Relaxed crystal structures

Tl2ICl (P4/mmm), relaxed in r2SCAN+rVV10:
{"group": "P4/mmm", "cell": {"a": 4.007, "c": 7.93}, "sites": [["Tl", "2g", 0, 0, 0.2739], ["I", "1c", 0.5, 0.5, 0], ["Cl", "1d", 0.5, 0.5, 0.5]]}

TlI (I4/mmm), relaxed in r2SCAN+rVV10:
{"group": "I4/mmm", "cell": {"a": 6.227, "c": 14.158}, "sites": [["Tl", "4d", 0, 0.5, 0.25], ["I", "4e", 0, 0, 0.1547]]}

Tl3ICl2 (P4/mmm), relaxed in r2SCAN+rVV10:
{"group": "P4/mmm", "cell": {"a": 3.94, "c": 11.712}, "sites": [["Tl", "2g", 0, 0, 0.188], ["Tl", "1b", 0, 0, 0.5], ["I", "1c", 0.5, 0.5, 0], ["Cl", "2h", 0.5, 0.5, 0.343]]}

Tl3IBr2 (P4/mmm), relaxed in r2SCAN+rVV10:
{"group": "P4/mmm", "cell": {"a": 4.033, "c": 12.049}, "sites": [["Tl", "2g", 0, 0, 0.1794], ["Tl", "1b", 0, 0, 0.5], ["I", "1c", 0.5, 0.5, 0], ["Br", "2h", 0.5, 0.5, 0.3392]]}
